Relaxed structures from a DFT study of hexafluoroacetylacetone (enol) adsorbed on AlN(0001), with NH2 on three in four of the top Al atoms and NH3 on the rest

They can include metastable forms and reference structures, such as a clean host or a free molecule. Learned potentials proposed many of the starting structures, and made any amorphous part.

A slab (Al48C5F6H38N60O2), relaxed in r2SCAN+rVV10 with the first 57 atoms held:
159
Lattice="10.7517 0 0 -5.3759 9.3113 0 0 0 33" pbc="T T F"
H 1.787 0.009 5
H -0.886 1.552 5
H 1.786 3.095 5
H 7.163 3.113 5
H 4.49 4.656 5
H 1.787 6.216 5
H 7.163 6.199 5
H -0.885 7.759 5
H 1.787 9.303 5
N 7.169 0.002 6.022
N 4.48 1.552 6.023
N 9.854 1.552 6.022
N 1.793 3.106 6.022
N 7.169 3.103 6.022
N -0.896 4.656 6.023
N 4.478 4.656 6.022
N -3.583 6.209 6.023
N 1.793 6.206 6.022
N -0.897 7.76 6.023
N 4.48 7.759 6.023
N -3.583 9.31 6.023
Al 3.621 0.063 6.587
Al 0.896 1.552 6.617
Al 6.199 1.552 6.587
Al 3.62 3.041 6.587
Al -1.755 3.167 6.587
Al 0.823 4.656 6.587
Al 6.272 4.656 6.617
Al -1.755 6.144 6.587
Al 3.62 6.271 6.587
Al 0.896 7.76 6.617
Al 6.199 7.759 6.587
Al 3.621 9.248 6.587
N 3.584 0 8.482
N 8.96 0 8.482
N 0.896 1.552 8.482
N 6.272 1.552 8.482
N -1.792 3.104 8.482
N 3.584 3.104 8.482
N 0.896 4.656 8.482
N 6.272 4.656 8.482
N -1.792 6.207 8.482
N 3.584 6.207 8.482
N -4.48 7.759 8.482
N 0.896 7.759 8.482
Al 1.792 0 9.07
Al 7.168 0 9.07
Al -0.896 1.552 9.07
Al 4.48 1.552 9.07
Al 1.792 3.104 9.07
Al 7.168 3.104 9.07
Al -0.896 4.656 9.07
Al 4.48 4.656 9.07
Al -3.584 6.207 9.07
Al 1.792 6.207 9.07
Al -0.896 7.759 9.07
Al 4.48 7.759 9.07
N 1.792 0.007 10.946
N 7.163 6.203 10.946
N -0.889 7.757 10.946
N -0.891 1.55 10.951
N 4.481 1.554 10.958
N 1.787 3.103 10.95
N 7.17 3.108 10.952
N -0.894 4.654 10.958
N 4.484 4.651 10.95
N 1.794 6.213 10.95
N 4.479 7.759 10.957
N 1.788 9.31 10.952
Al 8.954 0.004 11.566
Al 0.896 1.554 11.583
Al 6.279 1.556 11.568
Al 3.576 3.107 11.566
Al 8.961 3.097 11.568
Al 0.904 4.661 11.565
Al 6.272 4.654 11.582
Al -1.797 6.211 11.553
Al 3.586 6.199 11.564
Al -4.473 7.763 11.553
Al 0.898 7.759 11.582
Al -1.792 9.305 11.555
N 3.565 3.099 13.45
N 0.904 4.673 13.449
N -1.803 6.212 13.43
N 3.598 6.192 13.448
N -4.469 7.769 13.428
N -1.788 9.299 13.431
N 3.573 9.309 13.449
N 0.897 1.553 13.463
N 6.277 1.565 13.453
N -1.782 3.096 13.453
N 6.272 4.655 13.461
N 0.898 7.758 13.461
Al 4.476 1.546 13.971
Al -0.895 4.664 13.968
Al 4.488 7.758 13.964
Al 1.802 0.005 14.067
Al 7.157 0.005 14.089
Al 9.859 1.538 14.091
Al 1.77 3.111 14.086
Al 7.18 3.115 14.093
Al 4.486 4.632 14.082
Al 1.812 6.222 14.083
Al 7.158 6.213 14.06
Al -0.894 7.749 14.062
N 1.879 0.088 15.933
N 7.012 0.053 15.93
N 9.89 1.382 15.934
N 4.427 1.488 15.903
N 1.585 3.165 15.927
N 7.309 3.226 15.937
N 4.544 4.446 15.92
N -0.935 4.747 15.899
N 7.068 6.25 15.929
N 1.946 6.354 15.92
N -0.866 7.671 15.935
N 4.579 7.754 15.891
H 5.213 0.911 16.224
H 3.528 1.052 16.189
H -1.835 4.348 16.203
H -0.871 5.74 16.191
H 5.413 7.2 16.17
H -0.023 8.173 16.216
H 4.689 8.727 16.204
H 1.034 0.561 16.251
H 4.524 2.446 16.256
H -0.161 4.194 16.277
H 7.09 5.283 16.254
H -2.851 6.664 16.336
H 3.714 7.359 16.268
H -1.618 8.219 16.342
H 7.164 0.912 16.436
H 9.059 1.093 16.428
H 7.965 2.63 16.419
H 1.785 4.035 16.4
H 3.689 4.213 16.406
H 2.604 5.761 16.405
H -3.546 8.493 16.386
H -0.351 2.072 16.47
H 1.886 2.397 16.511
H 6.46 3.327 16.479
H 5.076 5.084 16.495
H 1.138 6.488 16.512
H 1.968 8.575 16.468
F 4.973 6.126 18.603
F 1.132 7.575 18.687
F -0.317 9.192 18.657
F 5.591 8.194 18.836
O -0.848 5.777 18.949
H -2.304 5.128 18.988
C -1.153 6.975 19.001
C -2.492 7.463 19.03
H -2.709 8.52 19.044
O 7.443 5.246 19.051
C -3.495 6.539 19.068
C -0.021 7.999 19.198
C 5.806 6.942 19.256
F 0.157 8.189 20.519
F 5.489 6.884 20.56

A slab (Al48C5F6H38N60O2), relaxed in r2SCAN+rVV10 with the first 57 atoms held:
159
Lattice="10.7517 0 0 -5.3759 9.3113 0 0 0 33" pbc="T T F"
H 1.787 0.009 5
H -0.886 1.552 5
H 1.786 3.095 5
H 7.163 3.113 5
H 4.49 4.656 5
H 1.787 6.216 5
H 7.163 6.199 5
H -0.885 7.759 5
H 1.787 9.303 5
N 7.169 0.002 6.022
N 4.48 1.552 6.023
N 9.854 1.552 6.022
N 1.793 3.106 6.022
N 7.169 3.103 6.022
N -0.896 4.656 6.023
N 4.478 4.656 6.022
N -3.583 6.209 6.023
N 1.793 6.206 6.022
N -0.897 7.76 6.023
N 4.48 7.759 6.023
N -3.583 9.31 6.023
Al 3.621 0.063 6.587
Al 0.896 1.552 6.617
Al 6.199 1.552 6.587
Al 3.62 3.041 6.587
Al -1.755 3.167 6.587
Al 0.823 4.656 6.587
Al 6.272 4.656 6.617
Al -1.755 6.144 6.587
Al 3.62 6.271 6.587
Al 0.896 7.76 6.617
Al 6.199 7.759 6.587
Al 3.621 9.248 6.587
N 3.584 0 8.482
N 8.96 0 8.482
N 0.896 1.552 8.482
N 6.272 1.552 8.482
N -1.792 3.104 8.482
N 3.584 3.104 8.482
N 0.896 4.656 8.482
N 6.272 4.656 8.482
N -1.792 6.207 8.482
N 3.584 6.207 8.482
N -4.48 7.759 8.482
N 0.896 7.759 8.482
Al 1.792 0 9.07
Al 7.168 0 9.07
Al -0.896 1.552 9.07
Al 4.48 1.552 9.07
Al 1.792 3.104 9.07
Al 7.168 3.104 9.07
Al -0.896 4.656 9.07
Al 4.48 4.656 9.07
Al -3.584 6.207 9.07
Al 1.792 6.207 9.07
Al -0.896 7.759 9.07
Al 4.48 7.759 9.07
N 1.791 0.007 10.946
N 7.163 6.203 10.946
N -0.889 7.756 10.946
N -0.892 1.549 10.951
N 4.481 1.553 10.957
N 1.786 3.102 10.95
N 7.169 3.108 10.951
N -0.895 4.654 10.958
N 4.483 4.651 10.951
N 1.794 6.212 10.95
N 4.479 7.759 10.957
N 1.788 9.31 10.952
Al 8.954 0.003 11.567
Al 0.895 1.553 11.583
Al 6.278 1.556 11.567
Al 3.575 3.105 11.565
Al 8.96 3.096 11.568
Al 0.903 4.661 11.566
Al 6.271 4.654 11.581
Al -1.798 6.211 11.554
Al 3.585 6.199 11.565
Al -4.474 7.762 11.554
Al 0.899 7.759 11.582
Al -1.792 9.304 11.554
N 3.563 3.096 13.448
N -1.805 6.21 13.43
N 3.598 6.193 13.449
N -4.47 7.767 13.43
N -1.789 9.298 13.43
N 0.896 1.553 13.462
N 6.275 1.564 13.452
N -1.783 3.096 13.452
N 0.903 4.674 13.451
N 6.271 4.654 13.459
N 0.899 7.758 13.46
N 3.573 9.308 13.451
Al 4.475 1.544 13.972
Al -0.897 4.663 13.97
Al 4.488 7.758 13.971
Al 1.801 0.005 14.064
Al 7.156 0.005 14.089
Al 9.858 1.538 14.092
Al 1.769 3.11 14.085
Al 7.178 3.113 14.09
Al 4.484 4.629 14.077
Al 1.812 6.223 14.084
Al 7.156 6.211 14.061
Al -0.894 7.748 14.06
N 1.878 0.08 15.928
N 7.009 0.054 15.929
N 9.89 1.389 15.934
N 4.425 1.48 15.905
N 1.584 3.166 15.928
N 7.31 3.222 15.934
N 4.547 4.442 15.913
N -0.93 4.742 15.904
N 7.069 6.229 15.934
N 1.944 6.36 15.924
N -0.872 7.659 15.93
N 4.582 7.756 15.9
H 5.215 0.904 16.225
H 3.529 1.038 16.192
H -1.824 4.336 16.213
H 7.11 5.253 16.233
H -0.871 5.739 16.191
H 5.407 7.199 16.19
H -0.035 8.16 16.232
H 4.698 8.727 16.218
H 1.038 0.558 16.253
H 4.518 2.437 16.262
H -0.146 4.19 16.265
H -2.847 6.639 16.339
H 3.715 7.368 16.281
H -1.629 8.2 16.334
H 7.173 0.911 16.435
H 9.071 1.086 16.439
H 7.971 2.623 16.406
H 1.807 4.034 16.393
H 3.699 4.225 16.416
H 2.598 5.769 16.417
H -3.56 8.482 16.373
H -0.342 2.069 16.473
H 1.892 2.396 16.507
H 6.46 3.306 16.477
H 5.093 5.083 16.469
H 1.128 6.494 16.505
H 1.962 8.573 16.464
F 4.646 6.211 18.615
F 0.715 8.072 18.666
F 6.174 4.678 18.781
F 0.214 5.966 18.834
O -4.242 8.129 18.843
H -2.809 8.864 18.81
O -1.803 8.794 18.902
C -3.874 6.957 18.984
C -1.556 7.517 19.032
C -2.513 6.544 19.066
H -2.242 5.505 19.171
C 5.793 5.89 19.215
C -0.09 7.199 19.268
F 5.555 5.79 20.535
F 0.171 7.241 20.586

A slab (Al48C5F6H38N60O2), relaxed in r2SCAN+rVV10 with the first 57 atoms held:
159
Lattice="10.7517 0 0 -5.3759 9.3113 0 0 0 33" pbc="T T F"
H 1.787 0.009 5
H -0.886 1.552 5
H 1.786 3.095 5
H 7.163 3.113 5
H 4.49 4.656 5
H 1.787 6.216 5
H 7.163 6.199 5
H -0.885 7.759 5
H 1.787 9.303 5
N 7.169 0.002 6.022
N 4.48 1.552 6.023
N 9.854 1.552 6.022
N 1.793 3.106 6.022
N 7.169 3.103 6.022
N -0.896 4.656 6.023
N 4.478 4.656 6.022
N -3.583 6.209 6.023
N 1.793 6.206 6.022
N -0.897 7.76 6.023
N 4.48 7.759 6.023
N -3.583 9.31 6.023
Al 3.621 0.063 6.587
Al 0.896 1.552 6.617
Al 6.199 1.552 6.587
Al 3.62 3.041 6.587
Al -1.755 3.167 6.587
Al 0.823 4.656 6.587
Al 6.272 4.656 6.617
Al -1.755 6.144 6.587
Al 3.62 6.271 6.587
Al 0.896 7.76 6.617
Al 6.199 7.759 6.587
Al 3.621 9.248 6.587
N 3.584 0 8.482
N 8.96 0 8.482
N 0.896 1.552 8.482
N 6.272 1.552 8.482
N -1.792 3.104 8.482
N 3.584 3.104 8.482
N 0.896 4.656 8.482
N 6.272 4.656 8.482
N -1.792 6.207 8.482
N 3.584 6.207 8.482
N -4.48 7.759 8.482
N 0.896 7.759 8.482
Al 1.792 0 9.07
Al 7.168 0 9.07
Al -0.896 1.552 9.07
Al 4.48 1.552 9.07
Al 1.792 3.104 9.07
Al 7.168 3.104 9.07
Al -0.896 4.656 9.07
Al 4.48 4.656 9.07
Al -3.584 6.207 9.07
Al 1.792 6.207 9.07
Al -0.896 7.759 9.07
Al 4.48 7.759 9.07
N 1.791 0.007 10.946
N 7.163 6.203 10.946
N -0.889 7.757 10.946
N -0.893 1.549 10.951
N 4.481 1.554 10.957
N 1.786 3.104 10.95
N 7.17 3.109 10.951
N -0.895 4.655 10.958
N 4.484 4.652 10.95
N 1.794 6.213 10.95
N 4.479 7.759 10.958
N 1.788 9.31 10.951
Al 8.954 0.004 11.567
Al 0.895 1.554 11.581
Al 6.279 1.556 11.565
Al 3.576 3.107 11.564
Al 8.961 3.097 11.569
Al 0.902 4.662 11.566
Al 6.271 4.654 11.582
Al -1.798 6.211 11.555
Al 3.585 6.199 11.566
Al -4.473 7.763 11.554
Al 0.899 7.759 11.582
Al -1.792 9.305 11.552
N 6.277 1.564 13.448
N 3.565 3.099 13.447
N -1.805 6.211 13.431
N -4.47 7.769 13.431
N -1.789 9.3 13.426
N 0.896 1.554 13.459
N -1.781 3.096 13.453
N 0.901 4.677 13.451
N 6.27 4.655 13.461
N 3.598 6.194 13.45
N 0.899 7.759 13.46
N 3.574 9.308 13.451
Al 4.476 1.546 13.966
Al -0.899 4.665 13.976
Al 4.489 7.758 13.969
Al 1.803 0.008 14.06
Al 7.156 0.006 14.09
Al 9.86 1.538 14.091
Al 1.769 3.113 14.079
Al 7.18 3.112 14.089
Al 4.484 4.63 14.081
Al 1.81 6.225 14.085
Al 7.158 6.212 14.064
Al -0.894 7.75 14.06
N 1.872 0.077 15.93
N 7.009 0.058 15.932
N 9.895 1.374 15.936
N 4.434 1.471 15.894
N 1.579 3.156 15.917
N 7.294 3.215 15.928
N 4.536 4.445 15.919
N -0.929 4.746 15.909
N 7.069 6.238 15.936
N 1.95 6.362 15.928
N -0.865 7.652 15.923
N 4.574 7.753 15.903
H 1.016 0.538 16.241
H 5.222 0.89 16.208
H 3.54 1.032 16.184
H -1.822 4.354 16.234
H 7.085 5.263 16.239
H -0.862 5.743 16.197
H 5.405 7.202 16.193
H -0.034 8.151 16.242
H 4.673 8.731 16.207
H 4.529 2.42 16.267
H -0.15 4.188 16.272
H -2.839 6.624 16.347
H 3.703 7.353 16.266
H -3.568 8.464 16.344
H 7.172 0.924 16.424
H 9.048 1.114 16.419
H 7.963 2.66 16.44
H 1.805 4.01 16.407
H 3.693 4.186 16.41
H 2.592 5.74 16.4
H -1.628 8.16 16.356
H -0.347 2.068 16.468
H 1.88 2.374 16.482
H 6.447 3.329 16.468
H 5.059 5.088 16.497
H 1.129 6.485 16.506
H 1.973 8.584 16.471
F 3.074 2.002 18.578
F 6.536 4.516 18.724
F 5.027 6.077 18.713
H -1.528 7.782 18.835
F 0.983 1.533 18.916
O -2.285 6.364 18.888
O -1.581 8.791 18.912
C -3.451 6.752 19.023
C -2.853 9.059 19.047
C -3.841 8.12 19.095
C 6.204 5.693 19.243
H 5.877 8.411 19.198
C 2.236 1.223 19.267
F 2.384 1.519 20.569
F 6.014 5.531 20.565

A slab (Al48C5F6H38N60O2), relaxed in r2SCAN+rVV10 with the first 57 atoms held:
159
Lattice="10.7517 0 0 -5.3759 9.3113 0 0 0 33" pbc="T T F"
H 1.787 0.009 5
H -0.886 1.552 5
H 1.786 3.095 5
H 7.163 3.113 5
H 4.49 4.656 5
H 1.787 6.216 5
H 7.163 6.199 5
H -0.885 7.759 5
H 1.787 9.303 5
N 7.169 0.002 6.022
N 4.48 1.552 6.023
N 9.854 1.552 6.022
N 1.793 3.106 6.022
N 7.169 3.103 6.022
N -0.896 4.656 6.023
N 4.478 4.656 6.022
N -3.583 6.209 6.023
N 1.793 6.206 6.022
N -0.897 7.76 6.023
N 4.48 7.759 6.023
N -3.583 9.31 6.023
Al 3.621 0.063 6.587
Al 0.896 1.552 6.617
Al 6.199 1.552 6.587
Al 3.62 3.041 6.587
Al -1.755 3.167 6.587
Al 0.823 4.656 6.587
Al 6.272 4.656 6.617
Al -1.755 6.144 6.587
Al 3.62 6.271 6.587
Al 0.896 7.76 6.617
Al 6.199 7.759 6.587
Al 3.621 9.248 6.587
N 3.584 0 8.482
N 8.96 0 8.482
N 0.896 1.552 8.482
N 6.272 1.552 8.482
N -1.792 3.104 8.482
N 3.584 3.104 8.482
N 0.896 4.656 8.482
N 6.272 4.656 8.482
N -1.792 6.207 8.482
N 3.584 6.207 8.482
N -4.48 7.759 8.482
N 0.896 7.759 8.482
Al 1.792 0 9.07
Al 7.168 0 9.07
Al -0.896 1.552 9.07
Al 4.48 1.552 9.07
Al 1.792 3.104 9.07
Al 7.168 3.104 9.07
Al -0.896 4.656 9.07
Al 4.48 4.656 9.07
Al -3.584 6.207 9.07
Al 1.792 6.207 9.07
Al -0.896 7.759 9.07
Al 4.48 7.759 9.07
N 1.791 0.006 10.945
N 7.162 6.203 10.946
N -0.889 7.756 10.946
N -0.892 1.549 10.952
N 4.481 1.554 10.958
N 1.787 3.104 10.951
N 7.169 3.109 10.952
N -0.895 4.654 10.957
N 4.484 4.652 10.951
N 1.794 6.212 10.95
N 4.479 7.758 10.957
N 1.788 9.31 10.95
Al 8.953 0.002 11.565
Al 0.897 1.553 11.579
Al 6.279 1.556 11.567
Al 3.576 3.108 11.566
Al 8.96 3.098 11.567
Al 0.902 4.662 11.567
Al 6.271 4.654 11.585
Al -1.798 6.211 11.553
Al 3.586 6.199 11.567
Al -4.473 7.762 11.554
Al 0.899 7.759 11.581
Al -1.792 9.304 11.552
N -1.805 6.211 13.428
N -4.47 7.769 13.431
N -1.788 9.3 13.427
N 3.572 9.306 13.447
N 0.9 1.552 13.457
N 6.276 1.564 13.45
N -1.782 3.095 13.452
N 3.564 3.101 13.452
N 0.9 4.675 13.452
N 6.27 4.655 13.464
N 3.598 6.193 13.452
N 0.9 7.759 13.458
Al 4.475 1.547 13.967
Al -0.9 4.665 13.974
Al 4.488 7.758 13.97
Al 1.805 0.005 14.061
Al 7.154 0.005 14.09
Al 9.862 1.535 14.075
Al 1.767 3.111 14.081
Al 7.18 3.112 14.092
Al 4.484 4.633 14.089
Al 1.81 6.225 14.086
Al 7.16 6.213 14.067
Al -0.893 7.748 14.058
N 1.864 0.081 15.934
N 7.008 0.061 15.931
N 9.885 1.368 15.923
N 4.418 1.466 15.894
N 1.569 3.156 15.924
N 7.281 3.223 15.934
N 4.526 4.451 15.931
N -0.942 4.753 15.906
N 7.036 6.237 15.93
N 1.95 6.359 15.928
N -0.847 7.628 15.913
N 4.566 7.755 15.903
H 1.001 0.546 16.222
H 5.202 0.88 16.208
H 3.523 1.02 16.176
H -1.84 4.368 16.223
H 7.048 5.267 16.244
H -0.87 5.76 16.172
H 5.398 7.195 16.183
H -0.033 8.144 16.245
H 4.667 8.73 16.216
H 8.993 1.136 16.337
H 4.51 2.406 16.286
H -0.168 4.2 16.285
H 3.691 7.359 16.261
H 7.137 0.926 16.434
H -0.426 2.124 16.433
H 6.417 3.341 16.449
H 1.799 4.025 16.385
H 3.686 4.172 16.417
H 2.597 5.743 16.4
H -2.928 6.652 16.412
H -1.624 8.064 16.392
H -3.579 8.473 16.359
H 1.907 2.392 16.494
H 7.924 2.661 16.468
H 5.041 5.098 16.511
H 1.131 6.488 16.506
H 1.965 8.592 16.482
F 4.362 0.119 18.614
F 8.23 1.671 18.648
F -2.483 7.835 18.73
O 2.413 1.954 18.861
H 0.957 2.618 18.871
F 3.441 8.904 18.868
C 2.099 0.763 18.987
O -0.046 2.511 18.96
C 0.757 0.291 19.079
C -0.238 1.222 19.069
H -4.842 8.55 19.163
C -2.148 9.049 19.195
C 9.06 0.841 19.289
F -1.919 8.926 20.516
F 8.765 0.901 20.596

A slab (Al48C5F6H38N60O2), relaxed in r2SCAN+rVV10 with the first 57 atoms held:
159
Lattice="10.7517 0 0 -5.3759 9.3113 0 0 0 33" pbc="T T F"
H 1.787 0.009 5
H -0.886 1.552 5
H 1.786 3.095 5
H 7.163 3.113 5
H 4.49 4.656 5
H 1.787 6.216 5
H 7.163 6.199 5
H -0.885 7.759 5
H 1.787 9.303 5
N 7.169 0.002 6.022
N 4.48 1.552 6.023
N 9.854 1.552 6.022
N 1.793 3.106 6.022
N 7.169 3.103 6.022
N -0.896 4.656 6.023
N 4.478 4.656 6.022
N -3.583 6.209 6.023
N 1.793 6.206 6.022
N -0.897 7.76 6.023
N 4.48 7.759 6.023
N -3.583 9.31 6.023
Al 3.621 0.063 6.587
Al 0.896 1.552 6.617
Al 6.199 1.552 6.587
Al 3.62 3.041 6.587
Al -1.755 3.167 6.587
Al 0.823 4.656 6.587
Al 6.272 4.656 6.617
Al -1.755 6.144 6.587
Al 3.62 6.271 6.587
Al 0.896 7.76 6.617
Al 6.199 7.759 6.587
Al 3.621 9.248 6.587
N 3.584 0 8.482
N 8.96 0 8.482
N 0.896 1.552 8.482
N 6.272 1.552 8.482
N -1.792 3.104 8.482
N 3.584 3.104 8.482
N 0.896 4.656 8.482
N 6.272 4.656 8.482
N -1.792 6.207 8.482
N 3.584 6.207 8.482
N -4.48 7.759 8.482
N 0.896 7.759 8.482
Al 1.792 0 9.07
Al 7.168 0 9.07
Al -0.896 1.552 9.07
Al 4.48 1.552 9.07
Al 1.792 3.104 9.07
Al 7.168 3.104 9.07
Al -0.896 4.656 9.07
Al 4.48 4.656 9.07
Al -3.584 6.207 9.07
Al 1.792 6.207 9.07
Al -0.896 7.759 9.07
Al 4.48 7.759 9.07
N 1.79 0.005 10.949
N -0.894 7.76 10.943
N -0.89 1.553 10.95
N 4.478 1.554 10.957
N 1.791 3.102 10.952
N 7.161 3.108 10.951
N -0.897 4.655 10.954
N 4.483 4.654 10.955
N 1.793 6.207 10.951
N 7.163 6.202 10.95
N 4.482 7.757 10.953
N 1.793 9.31 10.953
Al 8.968 0 11.556
Al 0.899 1.555 11.584
Al 6.271 1.556 11.558
Al 3.579 3.109 11.578
Al 8.953 3.1 11.56
Al 0.897 4.653 11.564
Al 6.269 4.656 11.593
Al -1.796 6.212 11.557
Al 3.587 6.204 11.569
Al -4.473 7.76 11.564
Al 0.893 7.755 11.561
Al -1.795 9.308 11.561
N 6.272 1.545 13.448
N 8.946 3.101 13.437
N 0.887 4.659 13.447
N -1.791 6.218 13.432
N -4.47 7.763 13.441
N 0.898 7.758 13.434
N -1.791 9.306 13.438
N 3.593 9.308 13.44
N 0.898 1.558 13.463
N 3.578 3.104 13.464
N 6.269 4.653 13.476
N 3.589 6.208 13.455
Al 4.481 1.543 14.007
Al -0.912 4.658 13.983
Al 4.493 7.754 14.012
Al 1.794 9.309 13.986
Al 1.796 0.008 14.071
Al -0.895 1.562 14.069
Al 1.779 3.111 14.101
Al 7.166 3.1 14.099
Al 4.479 4.651 14.106
Al -3.579 6.208 14.075
Al 1.792 6.207 14.051
Al -0.886 7.765 14.065
N 1.887 0.136 15.917
N -0.872 1.513 15.922
N 4.356 1.586 15.927
N 1.629 3.211 15.937
N 7.181 3.15 15.95
N 4.512 4.581 15.947
N -1.01 4.674 15.921
N 1.885 6.342 15.885
N 7.103 6.253 15.928
N -0.833 7.725 15.905
N 4.684 7.812 15.948
N 2.022 9.178 15.886
H 2.056 8.138 16.044
H 3.429 1.143 16.136
H 8.315 0.216 16.175
H -0.063 2.05 16.235
H 4.352 2.57 16.215
H -1.894 4.204 16.198
H 5.57 7.292 16.156
H 4.813 8.799 16.221
H 1.103 0.61 16.346
H 6.297 3.541 16.276
H -0.218 4.158 16.315
H -1.016 5.65 16.251
H 2.707 5.926 16.304
H 9.113 1.95 16.419
H 1.771 4.117 16.362
H 7.085 5.334 16.357
H -2.864 6.72 16.369
H 0.04 7.783 16.407
H -1.486 8.283 16.436
H 7.296 2.317 16.512
H 3.696 4.337 16.488
H 5.071 5.214 16.503
H 1.112 6.191 16.517
H -3.389 8.6 16.462
H 6.772 0.194 16.64
H 5.022 1.131 16.557
H 1.978 2.511 16.577
H 3.963 7.459 16.578
O 5.913 0.591 18.094
O 2.882 8.034 18.31
F 1.418 5.082 18.766
F 3.527 5.566 18.837
F -2.184 8.292 18.769
C 2.002 7.412 18.906
C 0.097 9.009 18.852
F 3.546 1.103 19.021
C 2.329 5.944 19.303
C 0.695 7.818 19.261
C -1.358 9.206 19.349
H 0.108 7.147 19.875
F 2.317 5.751 20.625
F -1.48 9.056 20.672
